Relaxed structures: Pnma Ru4Si3(001) on P-3m1 MgBr2(0001)

4 cells of Ru4Si3(001) on 6 of MgBr2(0001), with [010] along [11-20]; the film is strained by −4.0% and −4.6% in the plane and +5.3% along its normal. The learned potential PET-MAD placed the film on the substrate, for up to three pairs of terminations. DFT then relaxed up to 6 Å on each side of the interface, with the rest of the substrate held and the rest of the film rigid, and the same atoms of each slab alone.

The interface (36 Br, 18 Mg, 64 Ru and 48 Si atoms), relaxed in r2SCAN+rVV10:
166
Lattice="3.8236 0 0 0 19.8681 0 0 0 50.4" pbc="T T F"
Br 1.914 1.105 7.69
Br 0.002 4.416 7.69
Br 1.914 7.728 7.69
Br 0.002 11.039 7.69
Br 1.914 14.35 7.69
Br 0.002 17.662 7.69
Mg 0 0.002 9.193
Mg 1.912 3.314 9.193
Mg 0 6.625 9.193
Mg 1.912 9.937 9.193
Mg 0 13.248 9.193
Mg 1.912 16.559 9.193
Br 0.003 2.209 10.688
Br 1.914 5.52 10.688
Br 0.003 8.832 10.688
Br 1.914 12.143 10.688
Br 0.003 15.454 10.688
Br 1.914 18.766 10.688
Br 1.912 1.104 13.948
Br 0 4.415 13.948
Br 1.912 7.726 13.948
Br 0 11.038 13.948
Br 1.912 14.349 13.948
Br 0 17.661 13.948
Mg 0 0 15.445
Mg 1.912 3.311 15.445
Mg 0 6.623 15.445
Mg 1.912 9.934 15.445
Mg 0 13.245 15.445
Mg 1.912 16.557 15.445
Br 0 2.208 16.943
Br 1.912 5.519 16.943
Br 0 8.83 16.943
Br 1.912 12.142 16.943
Br 0 15.453 16.943
Br 1.912 18.764 16.943
Br 1.921 14.344 20.007
Br 0.039 4.407 20.055
Br 1.947 7.75 20.085
Br 0.018 10.995 20.103
Br 0.012 17.73 20.066
Br 1.943 1.113 20.17
Mg 0.043 6.609 21.544
Mg 0.012 13.238 21.508
Mg 1.918 16.573 21.496
Mg 1.951 3.35 21.587
Mg 1.935 9.932 21.632
Mg 0.027 0.016 21.679
Br 0 15.454 22.946
Br 1.962 5.536 23.033
Br 0.043 2.296 23.141
Br 0.032 8.778 23.124
Br 1.924 12.179 23.053
Br 1.93 18.731 23.129
Si 0.267 0.524 26.222
Ru 0.265 3.128 26.23
Si 0.264 5.516 26.183
Ru 0.266 8.096 26.249
Si 0.276 10.481 26.227
Si 0.28 15.432 26.209
Ru 0.277 13.046 26.273
Ru 0.277 18.012 26.274
Ru 2.179 1.39 27.248
Ru 2.177 6.362 27.253
Ru 2.187 11.333 27.271
Ru 2.19 16.294 27.256
Si 2.178 3.931 27.379
Si 2.18 8.897 27.4
Si 2.188 13.869 27.408
Si 2.187 18.831 27.415
Si 0.268 2.267 28.564
Si 0.269 7.224 28.567
Si 0.274 12.19 28.595
Si 0.274 17.158 28.589
Ru 0.268 4.792 28.69
Ru 0.272 9.761 28.703
Ru 0.275 14.732 28.711
Ru 0.271 19.706 28.71
Ru 2.181 2.955 29.676
Ru 2.182 7.923 29.681
Ru 2.186 12.896 29.69
Ru 2.184 17.863 29.687
Si 2.183 0.322 30.236
Si 2.182 5.283 30.222
Si 2.184 10.25 30.232
Si 2.185 15.222 30.236
Ru 0.27 1.475 31.013
Ru 0.27 6.436 31.005
Ru 0.272 11.405 31.014
Ru 0.273 16.373 31.015
Ru 0.272 3.953 31.472
Ru 0.272 8.92 31.472
Ru 0.272 13.887 31.472
Ru 0.272 18.854 31.472
Si 2.184 2.797 32.271
Si 2.184 7.764 32.271
Si 2.184 12.731 32.271
Si 2.184 17.698 32.271
Ru 2.183 0.457 32.801
Ru 2.183 5.425 32.801
Ru 2.183 10.392 32.801
Ru 2.183 15.359 32.801
Ru 0.271 2.287 33.791
Ru 0.271 7.254 33.791
Ru 0.271 12.222 33.791
Ru 0.271 17.189 33.791
Si 0.271 4.716 33.933
Si 0.271 9.683 33.933
Si 0.271 14.65 33.933
Si 0.271 19.617 33.933
Si 2.183 1.431 35.052
Si 2.183 6.398 35.052
Si 2.183 11.365 35.052
Si 2.183 16.332 35.052
Ru 2.182 3.843 35.25
Ru 2.182 8.81 35.25
Ru 2.182 13.777 35.25
Ru 2.182 18.744 35.25
Ru 0.27 0.662 36.256
Ru 0.27 5.629 36.256
Ru 0.27 10.596 36.256
Ru 0.27 15.563 36.256
Si 0.27 3.077 36.456
Si 0.27 8.044 36.456
Si 0.27 13.011 36.456
Si 0.27 17.978 36.456
Si 2.182 4.759 37.579
Si 2.182 9.726 37.579
Si 2.182 14.693 37.579
Si 2.182 19.66 37.579
Ru 2.182 2.217 37.711
Ru 2.182 7.184 37.711
Ru 2.182 12.151 37.711
Ru 2.182 17.118 37.711
Ru 0.27 4.053 38.7
Ru 0.27 9.02 38.7
Ru 0.27 13.988 38.7
Ru 0.27 18.954 38.7
Si 0.271 1.737 39.268
Si 0.271 6.704 39.268
Si 0.271 11.671 39.268
Si 0.271 16.638 39.268
Ru 2.183 0.544 39.995
Ru 2.183 5.511 39.995
Ru 2.183 10.479 39.995
Ru 2.183 15.445 39.995
Ru 2.181 3.032 40.431
Ru 2.181 7.999 40.431
Ru 2.181 12.966 40.431
Ru 2.181 17.933 40.431
Si 0.271 4.178 41.319
Si 0.271 9.146 41.319
Si 0.271 14.113 41.319
Si 0.271 19.08 41.319
Ru 0.271 1.571 41.795
Ru 0.271 6.538 41.795
Ru 0.271 11.505 41.795
Ru 0.271 16.473 41.795
Ru 2.181 4.671 42.666
Ru 2.181 9.638 42.666
Ru 2.181 14.605 42.666
Ru 2.181 19.572 42.666
Si 2.182 2.283 42.859
Si 2.182 7.25 42.859
Si 2.182 12.217 42.859
Si 2.182 17.184 42.859

The strained slab of Pnma Ru4Si3(001) alone (64 Ru and 48 Si atoms), relaxed in r2SCAN+rVV10:
112
Lattice="3.8236 0 0 0 19.8681 0 0 0 30.24" pbc="T T F"
Si 0.275 0.539 6.723
Si 0.275 5.506 6.723
Si 0.275 10.473 6.722
Si 0.275 15.44 6.723
Ru 0.275 3.116 6.837
Ru 0.275 8.084 6.837
Ru 0.275 13.051 6.837
Ru 0.275 18.017 6.837
Ru 2.187 1.412 7.797
Ru 2.187 6.379 7.797
Ru 2.187 11.346 7.797
Ru 2.187 16.313 7.797
Si 2.186 3.959 7.961
Si 2.186 8.926 7.961
Si 2.186 13.893 7.961
Si 2.186 18.86 7.961
Si 0.275 2.271 9.144
Si 0.275 7.239 9.144
Si 0.275 12.206 9.144
Si 0.275 17.172 9.144
Ru 0.275 4.819 9.265
Ru 0.275 9.786 9.266
Ru 0.275 14.753 9.266
Ru 0.275 19.72 9.266
Ru 2.186 2.977 10.24
Ru 2.186 7.944 10.24
Ru 2.186 12.911 10.24
Ru 2.186 17.878 10.24
Si 2.186 0.335 10.795
Si 2.186 5.302 10.795
Si 2.186 10.269 10.795
Si 2.186 15.236 10.795
Ru 0.274 1.493 11.573
Ru 0.274 6.46 11.572
Ru 0.274 11.427 11.573
Ru 0.274 16.394 11.573
Ru 0.275 3.974 12.03
Ru 0.275 8.941 12.03
Ru 0.275 13.908 12.03
Ru 0.275 18.875 12.03
Si 2.187 2.818 12.828
Si 2.187 7.785 12.828
Si 2.187 12.752 12.828
Si 2.187 17.719 12.828
Ru 2.186 0.478 13.359
Ru 2.186 5.445 13.359
Ru 2.186 10.412 13.359
Ru 2.186 15.379 13.359
Ru 0.274 2.308 14.348
Ru 0.274 7.275 14.348
Ru 0.274 12.242 14.348
Ru 0.274 17.209 14.348
Si 0.274 4.737 14.491
Si 0.274 9.704 14.491
Si 0.274 14.671 14.491
Si 0.274 19.638 14.491
Si 2.186 1.452 15.609
Si 2.186 6.419 15.609
Si 2.186 11.386 15.609
Si 2.186 16.353 15.609
Ru 2.185 3.864 15.808
Ru 2.185 8.831 15.808
Ru 2.185 13.798 15.808
Ru 2.185 18.765 15.808
Ru 0.273 0.682 16.814
Ru 0.273 5.649 16.814
Ru 0.273 10.617 16.814
Ru 0.273 15.583 16.814
Si 0.273 3.098 17.014
Si 0.273 8.065 17.014
Si 0.273 13.032 17.014
Si 0.273 17.999 17.014
Si 2.185 4.779 18.137
Si 2.185 9.746 18.137
Si 2.185 14.714 18.137
Si 2.185 19.681 18.137
Ru 2.185 2.238 18.269
Ru 2.185 7.205 18.269
Ru 2.185 12.172 18.269
Ru 2.185 17.139 18.269
Ru 0.273 4.074 19.258
Ru 0.273 9.041 19.258
Ru 0.273 14.008 19.258
Ru 0.273 18.975 19.258
Si 0.274 1.758 19.825
Si 0.274 6.725 19.825
Si 0.274 11.692 19.825
Si 0.274 16.659 19.825
Ru 2.186 0.565 20.553
Ru 2.186 5.532 20.553
Ru 2.186 10.499 20.553
Ru 2.186 15.466 20.553
Ru 2.185 3.053 20.989
Ru 2.185 8.02 20.989
Ru 2.185 12.987 20.989
Ru 2.185 17.954 20.989
Si 0.274 4.199 21.877
Si 0.274 9.166 21.877
Si 0.274 14.133 21.877
Si 0.274 19.1 21.877
Ru 0.274 1.592 22.352
Ru 0.274 6.559 22.352
Ru 0.274 11.526 22.352
Ru 0.274 16.493 22.352
Ru 2.184 4.691 23.223
Ru 2.184 9.658 23.223
Ru 2.184 14.625 23.223
Ru 2.184 19.593 23.223
Si 2.185 2.304 23.417
Si 2.185 7.271 23.417
Si 2.185 12.238 23.417
Si 2.185 17.205 23.417

The interface (36 Br, 18 Mg, 64 Ru and 48 Si atoms), relaxed in r2SCAN+rVV10:
166
Lattice="3.8236 0 0 0 19.8681 0 0 0 48" pbc="T T F"
Br 1.914 1.105 6.551
Br 0.002 4.416 6.551
Br 1.914 7.728 6.551
Br 0.002 11.039 6.551
Br 1.914 14.35 6.551
Br 0.002 17.662 6.551
Mg 0 0.002 8.054
Mg 1.912 3.314 8.054
Mg 0 6.625 8.054
Mg 1.912 9.937 8.054
Mg 0 13.248 8.054
Mg 1.912 16.559 8.054
Br 0.003 2.209 9.549
Br 1.914 5.52 9.549
Br 0.003 8.832 9.549
Br 1.914 12.143 9.549
Br 0.003 15.454 9.549
Br 1.914 18.766 9.549
Br 1.912 1.104 12.809
Br 0 4.415 12.809
Br 1.912 7.726 12.809
Br 0 11.038 12.809
Br 1.912 14.349 12.809
Br 0 17.661 12.809
Mg 0 0 14.306
Mg 1.912 3.311 14.306
Mg 0 6.623 14.306
Mg 1.912 9.934 14.306
Mg 0 13.245 14.306
Mg 1.912 16.557 14.306
Br 0 2.208 15.804
Br 1.912 5.519 15.804
Br 0 8.83 15.804
Br 1.912 12.142 15.804
Br 0 15.453 15.804
Br 1.912 18.764 15.804
Br 1.872 1.052 18.893
Br 0.018 10.957 18.889
Br 1.936 14.374 18.886
Br 3.774 4.438 18.953
Br 3.812 17.626 19.011
Br 1.898 7.642 19.06
Mg 0.036 13.216 20.313
Mg 1.852 3.261 20.368
Mg 1.92 9.896 20.43
Mg 3.791 19.857 20.427
Mg 1.911 16.522 20.514
Mg 3.796 6.575 20.592
Br 3.756 2.183 21.846
Br 1.956 12.137 21.791
Br 0.016 15.354 21.945
Br 1.86 5.373 22.035
Br 0.002 8.853 22.006
Br 1.883 18.799 21.986
Si 1.353 2.162 24.97
Si 1.343 7.147 25.011
Si 1.305 12.103 24.992
Si 1.321 17.058 25.008
Ru 1.346 4.559 25.142
Ru 1.305 9.528 25.17
Ru 1.318 14.492 25.176
Ru 1.351 19.454 25.152
Ru 3.262 1.426 25.993
Ru 3.253 6.403 26.007
Ru 3.22 11.372 26.005
Ru 3.233 16.323 26.017
Si 3.254 4.055 26.519
Si 3.23 9.023 26.533
Si 3.231 13.979 26.539
Si 3.252 18.95 26.52
Ru 1.343 2.899 27.359
Ru 1.329 7.865 27.383
Ru 1.318 12.832 27.385
Ru 1.331 17.801 27.374
Ru 1.334 0.416 27.794
Ru 1.333 5.382 27.803
Ru 1.326 10.351 27.809
Ru 1.326 15.317 27.818
Si 3.247 1.587 28.518
Si 3.243 6.548 28.533
Si 3.237 11.516 28.536
Si 3.24 16.486 28.538
Ru 3.247 3.898 29.093
Ru 3.24 8.866 29.099
Ru 3.237 13.832 29.103
Ru 3.244 18.804 29.094
Ru 1.332 2.073 30.098
Ru 1.33 7.038 30.105
Ru 1.327 12.005 30.11
Ru 1.33 16.979 30.109
Si 1.334 4.61 30.233
Si 1.328 9.577 30.238
Si 1.326 14.546 30.239
Si 1.331 19.515 30.233
Si 3.242 2.897 31.364
Si 3.242 7.864 31.364
Si 3.242 12.832 31.364
Si 3.242 17.799 31.364
Ru 3.241 0.486 31.562
Ru 3.241 5.453 31.562
Ru 3.241 10.42 31.562
Ru 3.241 15.387 31.562
Ru 1.33 3.667 32.568
Ru 1.33 8.634 32.568
Ru 1.33 13.601 32.568
Ru 1.33 18.568 32.568
Si 1.33 1.251 32.768
Si 1.33 6.218 32.768
Si 1.33 11.185 32.768
Si 1.33 16.152 32.768
Si 3.241 4.537 33.891
Si 3.241 9.504 33.891
Si 3.241 14.471 33.891
Si 3.241 19.438 33.891
Ru 3.241 2.111 34.023
Ru 3.241 7.078 34.023
Ru 3.241 12.045 34.023
Ru 3.241 17.012 34.023
Ru 1.329 0.287 35.017
Ru 1.329 5.254 35.017
Ru 1.329 10.221 35.017
Ru 1.329 15.188 35.017
Si 1.328 2.627 35.54
Si 1.328 7.594 35.54
Si 1.328 12.561 35.54
Si 1.328 17.528 35.54
Ru 3.241 3.777 36.342
Ru 3.241 8.744 36.342
Ru 3.241 13.711 36.342
Ru 3.241 18.678 36.342
Ru 3.239 1.288 36.782
Ru 3.239 6.255 36.782
Ru 3.239 11.222 36.782
Ru 3.239 16.189 36.782
Si 1.328 0.173 37.646
Si 1.328 5.14 37.646
Si 1.328 10.107 37.646
Si 1.328 15.074 37.646
Ru 1.329 2.784 38.076
Ru 1.329 7.751 38.076
Ru 1.329 12.718 38.076
Ru 1.329 17.685 38.076
Ru 3.239 4.572 39.064
Ru 3.239 9.539 39.064
Ru 3.239 14.506 39.064
Ru 3.239 19.473 39.064
Si 3.241 2.06 39.2
Si 3.241 7.027 39.2
Si 3.241 11.994 39.2
Si 3.241 16.961 39.2
Ru 1.329 1.188 40.417
Si 1.327 3.745 40.412
Ru 1.329 6.155 40.417
Si 1.327 8.712 40.412
Ru 1.329 11.123 40.417
Si 1.327 13.679 40.412
Ru 1.329 16.09 40.417
Si 1.327 18.646 40.412
Ru 3.239 2.894 41.513
Ru 3.239 7.861 41.513
Ru 3.239 12.828 41.513
Ru 3.239 17.795 41.513
Si 3.242 0.318 41.55
Si 3.242 5.285 41.55
Si 3.242 10.252 41.55
Si 3.242 15.219 41.55

The strained slab of Pnma Ru4Si3(001) alone (64 Ru and 48 Si atoms), relaxed in r2SCAN+rVV10:
112
Lattice="3.8236 0 0 0 19.8681 0 0 0 30.24" pbc="T T F"
Si 1.323 2.194 6.803
Si 1.323 7.161 6.803
Si 1.323 12.128 6.803
Si 1.323 17.095 6.803
Ru 1.323 4.585 7.035
Ru 1.323 9.552 7.035
Ru 1.323 14.519 7.035
Ru 1.323 19.486 7.035
Ru 3.235 1.467 7.843
Ru 3.235 6.434 7.843
Ru 3.235 11.401 7.843
Ru 3.235 16.368 7.843
Si 3.235 4.082 8.393
Si 3.235 9.049 8.393
Si 3.235 14.016 8.392
Si 3.235 18.983 8.392
Ru 1.323 2.92 9.23
Ru 1.323 7.887 9.23
Ru 1.323 12.854 9.229
Ru 1.323 17.821 9.23
Ru 1.323 0.442 9.662
Ru 1.323 5.409 9.662
Ru 1.323 10.376 9.662
Ru 1.323 15.343 9.662
Si 3.235 1.615 10.384
Si 3.235 6.582 10.384
Si 3.235 11.549 10.384
Si 3.235 16.516 10.384
Ru 3.235 3.932 10.956
Ru 3.235 8.899 10.956
Ru 3.235 13.866 10.956
Ru 3.235 18.833 10.956
Ru 1.323 2.101 11.966
Ru 1.323 7.068 11.966
Ru 1.323 12.035 11.966
Ru 1.323 17.002 11.966
Si 1.323 4.639 12.099
Si 1.323 9.606 12.099
Si 1.323 14.573 12.099
Si 1.323 19.54 12.099
Si 3.235 2.926 13.224
Si 3.235 7.894 13.224
Si 3.235 12.861 13.224
Si 3.235 17.828 13.224
Ru 3.234 0.515 13.423
Ru 3.234 5.482 13.423
Ru 3.234 10.449 13.423
Ru 3.234 15.416 13.423
Ru 1.323 3.696 14.429
Ru 1.323 8.663 14.429
Ru 1.323 13.63 14.429
Ru 1.323 18.597 14.429
Si 1.323 1.28 14.629
Si 1.323 6.247 14.629
Si 1.323 11.214 14.629
Si 1.323 16.181 14.629
Si 3.234 4.566 15.752
Si 3.234 9.533 15.752
Si 3.234 14.5 15.752
Si 3.234 19.467 15.752
Ru 3.234 2.14 15.884
Ru 3.234 7.107 15.884
Ru 3.234 12.074 15.884
Ru 3.234 17.041 15.884
Ru 1.322 0.316 16.878
Ru 1.322 5.284 16.878
Ru 1.322 10.251 16.878
Ru 1.322 15.218 16.878
Si 1.322 2.656 17.401
Si 1.322 7.623 17.401
Si 1.322 12.59 17.401
Si 1.322 17.558 17.401
Ru 3.234 3.806 18.203
Ru 3.234 8.774 18.203
Ru 3.234 13.74 18.203
Ru 3.234 18.708 18.203
Ru 3.232 1.317 18.643
Ru 3.232 6.284 18.643
Ru 3.232 11.251 18.643
Ru 3.232 16.218 18.643
Si 1.321 0.202 19.506
Si 1.321 5.169 19.506
Si 1.321 10.136 19.506
Si 1.321 15.103 19.506
Ru 1.322 2.813 19.936
Ru 1.322 7.78 19.936
Ru 1.322 12.747 19.936
Ru 1.322 17.714 19.936
Ru 3.233 4.601 20.924
Ru 3.233 9.568 20.924
Ru 3.233 14.535 20.924
Ru 3.233 19.502 20.924
Si 3.234 2.089 21.061
Si 3.234 7.056 21.061
Si 3.234 12.023 21.061
Si 3.234 16.991 21.061
Ru 1.322 1.218 22.278
Si 1.321 3.774 22.272
Ru 1.322 6.185 22.278
Si 1.321 8.741 22.272
Ru 1.322 11.152 22.278
Si 1.321 13.708 22.272
Ru 1.322 16.119 22.278
Si 1.321 18.675 22.272
Si 3.235 0.347 23.411
Ru 3.232 2.923 23.374
Si 3.235 5.314 23.411
Ru 3.232 7.89 23.374
Si 3.235 10.281 23.411
Ru 3.232 12.857 23.374
Si 3.235 15.248 23.411
Ru 3.232 17.824 23.374

The interface (36 Br, 18 Mg, 64 Ru and 48 Si atoms), relaxed in r2SCAN+rVV10:
166
Lattice="3.8236 0 0 0 19.8681 0 0 0 48" pbc="T T F"
Br 1.914 1.105 6.551
Br 0.002 4.416 6.551
Br 1.914 7.728 6.551
Br 0.002 11.039 6.551
Br 1.914 14.35 6.551
Br 0.002 17.662 6.551
Mg 0 0.002 8.054
Mg 1.912 3.314 8.054
Mg 0 6.625 8.054
Mg 1.912 9.937 8.054
Mg 0 13.248 8.054
Mg 1.912 16.559 8.054
Br 0.003 2.209 9.549
Br 1.914 5.52 9.549
Br 0.003 8.832 9.549
Br 1.914 12.143 9.549
Br 0.003 15.454 9.549
Br 1.914 18.766 9.549
Br 1.912 1.104 12.809
Br 0 4.415 12.809
Br 1.912 7.726 12.809
Br 0 11.038 12.809
Br 1.912 14.349 12.809
Br 0 17.661 12.809
Mg 0 0 14.306
Mg 1.912 3.311 14.306
Mg 0 6.623 14.306
Mg 1.912 9.934 14.306
Mg 0 13.245 14.306
Mg 1.912 16.557 14.306
Br 0 2.208 15.804
Br 1.912 5.519 15.804
Br 0 8.83 15.804
Br 1.912 12.142 15.804
Br 0 15.453 15.804
Br 1.912 18.764 15.804
Br 1.996 1.067 18.907
Br 3.724 11.002 18.91
Br 0.08 4.479 18.982
Br 1.816 14.408 18.982
Br 1.886 7.688 19.105
Br 0.01 17.612 19.091
Mg 0.076 0.012 20.448
Mg 2.022 3.288 20.391
Mg 3.698 13.217 20.393
Mg 1.819 9.957 20.457
Mg 0.017 6.612 20.633
Mg 1.881 16.544 20.622
Br 0.138 2.211 21.856
Br 1.757 12.15 21.863
Br 3.725 8.923 22.042
Br 1.991 18.839 22.027
Br 2.005 5.406 22.083
Br 3.712 15.33 22.083
Ru 2.968 9.813 24.843
Ru 2.953 14.816 24.831
Ru 2.908 4.881 24.872
Ru 2.892 19.746 24.873
Si 2.895 2.362 24.988
Si 2.94 7.332 25.05
Si 2.965 12.304 24.968
Si 2.92 17.264 25.042
Si 0.985 0.84 25.794
Si 1.052 10.786 25.756
Si 1.027 15.727 25.833
Si 1.009 5.794 25.874
Ru 0.986 3.292 26.238
Ru 1.051 13.234 26.227
Ru 1.033 8.27 26.253
Ru 1.003 18.186 26.254
Ru 2.906 1.445 27.273
Ru 2.933 6.422 27.299
Ru 2.954 11.377 27.256
Ru 2.926 16.332 27.285
Si 2.908 4.008 27.505
Si 2.943 8.984 27.518
Si 2.951 13.928 27.509
Si 2.917 18.915 27.51
Si 1.006 2.285 28.566
Si 1.022 7.258 28.591
Si 1.03 12.22 28.553
Si 1.013 17.185 28.577
Ru 1.012 4.827 28.787
Ru 1.03 9.799 28.799
Ru 1.023 14.756 28.793
Ru 1.006 19.728 28.797
Ru 2.923 2.984 29.735
Ru 2.935 7.962 29.748
Ru 2.936 12.911 29.732
Ru 2.924 17.887 29.74
Si 2.925 0.361 30.295
Si 2.927 5.324 30.295
Si 2.933 10.301 30.299
Si 2.932 15.256 30.295
Ru 1.017 1.515 31.057
Ru 1.017 6.482 31.057
Ru 1.017 11.449 31.057
Ru 1.017 16.416 31.057
Ru 1.019 3.998 31.507
Ru 1.019 8.966 31.507
Ru 1.019 13.932 31.507
Ru 1.019 18.899 31.507
Si 2.931 2.843 32.305
Si 2.931 7.81 32.305
Si 2.931 12.777 32.305
Si 2.931 17.744 32.305
Ru 2.93 0.503 32.835
Ru 2.93 5.47 32.835
Ru 2.93 10.437 32.835
Ru 2.93 15.404 32.835
Ru 1.018 2.333 33.825
Ru 1.018 7.3 33.825
Ru 1.018 12.267 33.825
Ru 1.018 17.234 33.825
Si 1.018 4.762 33.968
Si 1.018 9.729 33.968
Si 1.018 14.696 33.968
Si 1.018 19.663 33.968
Si 2.93 1.477 35.086
Si 2.93 6.444 35.086
Si 2.93 11.411 35.086
Si 2.93 16.378 35.086
Ru 2.929 3.888 35.284
Ru 2.929 8.856 35.284
Ru 2.929 13.823 35.284
Ru 2.929 18.79 35.284
Ru 1.018 0.707 36.29
Ru 1.018 5.674 36.29
Ru 1.018 10.641 36.29
Ru 1.018 15.608 36.29
Si 1.017 3.123 36.49
Si 1.017 8.09 36.49
Si 1.017 13.057 36.49
Si 1.017 18.024 36.49
Si 2.929 4.806 37.582
Si 2.929 9.773 37.582
Si 2.929 14.74 37.582
Si 2.929 19.707 37.582
Ru 2.929 2.272 37.73
Ru 2.929 7.24 37.73
Ru 2.929 12.207 37.73
Ru 2.929 17.174 37.73
Ru 1.017 4.08 38.727
Ru 1.017 9.047 38.727
Ru 1.017 14.014 38.727
Ru 1.017 18.981 38.727
Si 1.018 1.707 39.174
Si 1.018 6.674 39.174
Si 1.018 11.641 39.174
Si 1.018 16.608 39.174
Ru 2.93 0.557 39.999
Ru 2.93 5.524 39.999
Ru 2.93 10.491 39.999
Ru 2.93 15.458 39.999
Ru 2.931 3.042 40.488
Ru 2.931 8.009 40.488
Ru 2.931 12.976 40.488
Ru 2.931 17.943 40.488
Si 1.017 4.348 41.27
Si 1.017 9.315 41.27
Si 1.017 14.282 41.27
Si 1.017 19.249 41.27
Ru 1.018 1.736 41.568
Ru 1.018 6.703 41.568
Ru 1.018 11.67 41.568
Ru 1.018 16.637 41.568

The strained slab of Pnma Ru4Si3(001) alone (64 Ru and 48 Si atoms), relaxed in r2SCAN+rVV10:
112
Lattice="3.8236 0 0 0 19.8681 0 0 0 30.24" pbc="T T F"
Si 2.928 2.31 6.81
Ru 2.928 4.822 6.799
Si 2.928 7.277 6.811
Ru 2.928 9.789 6.798
Si 2.928 12.244 6.81
Ru 2.928 14.756 6.798
Si 2.928 17.211 6.81
Ru 2.928 19.723 6.798
Si 1.016 0.811 7.752
Si 1.016 5.778 7.754
Si 1.016 10.746 7.752
Si 1.016 15.713 7.752
Ru 1.016 3.271 8.069
Ru 1.016 8.239 8.069
Ru 1.016 13.206 8.069
Ru 1.016 18.173 8.069
Ru 2.928 1.486 9.135
Ru 2.928 6.454 9.135
Ru 2.928 11.42 9.135
Ru 2.928 16.387 9.135
Si 2.928 4.048 9.302
Si 2.928 9.015 9.302
Si 2.928 13.982 9.302
Si 2.928 18.949 9.302
Si 1.016 2.324 10.413
Si 1.016 7.291 10.414
Si 1.016 12.258 10.413
Si 1.016 17.225 10.413
Ru 1.016 4.859 10.601
Ru 1.016 9.826 10.602
Ru 1.016 14.793 10.602
Ru 1.016 19.76 10.602
Ru 2.928 3.042 11.559
Ru 2.928 8.009 11.559
Ru 2.928 12.976 11.559
Ru 2.928 17.943 11.559
Si 2.928 0.411 12.103
Si 2.928 5.378 12.103
Si 2.928 10.345 12.103
Si 2.928 15.312 12.103
Ru 1.016 1.557 12.872
Ru 1.016 6.524 12.872
Ru 1.016 11.491 12.872
Ru 1.016 16.458 12.872
Ru 1.018 4.04 13.321
Ru 1.018 9.007 13.321
Ru 1.018 13.974 13.321
Ru 1.018 18.941 13.321
Si 2.93 2.885 14.12
Si 2.93 7.852 14.12
Si 2.93 12.819 14.12
Si 2.93 17.786 14.12
Ru 2.928 0.545 14.65
Ru 2.928 5.512 14.65
Ru 2.928 10.479 14.65
Ru 2.928 15.446 14.65
Ru 1.017 2.375 15.639
Ru 1.017 7.342 15.639
Ru 1.017 12.309 15.639
Ru 1.017 17.276 15.639
Si 1.016 4.803 15.782
Si 1.016 9.77 15.782
Si 1.016 14.738 15.782
Si 1.016 19.704 15.782
Si 2.929 1.518 16.901
Si 2.929 6.485 16.901
Si 2.929 11.452 16.901
Si 2.929 16.419 16.901
Ru 2.928 3.93 17.099
Ru 2.928 8.897 17.099
Ru 2.928 13.864 17.099
Ru 2.928 18.831 17.099
Ru 1.016 0.749 18.105
Ru 1.016 5.716 18.105
Ru 1.016 10.683 18.105
Ru 1.016 15.65 18.105
Si 1.016 3.164 18.305
Si 1.016 8.132 18.305
Si 1.016 13.098 18.305
Si 1.016 18.066 18.305
Si 2.928 4.847 19.397
Si 2.928 9.814 19.397
Si 2.928 14.781 19.397
Si 2.928 19.748 19.397
Ru 2.927 2.314 19.545
Ru 2.927 7.281 19.545
Ru 2.927 12.248 19.545
Ru 2.927 17.215 19.545
Ru 1.016 4.122 20.542
Ru 1.016 9.089 20.542
Ru 1.016 14.056 20.542
Ru 1.016 19.023 20.542
Si 1.017 1.748 20.988
Si 1.017 6.715 20.988
Si 1.017 11.682 20.988
Si 1.017 16.649 20.988
Ru 2.929 0.599 21.814
Ru 2.929 5.566 21.814
Ru 2.929 10.533 21.814
Ru 2.929 15.5 21.814
Ru 2.929 3.084 22.303
Ru 2.929 8.051 22.303
Ru 2.929 13.018 22.303
Ru 2.929 17.985 22.303
Si 1.016 4.39 23.085
Si 1.016 9.357 23.085
Si 1.016 14.324 23.085
Si 1.016 19.291 23.085
Ru 1.016 1.777 23.383
Ru 1.016 6.744 23.383
Ru 1.016 11.711 23.383
Ru 1.016 16.678 23.383
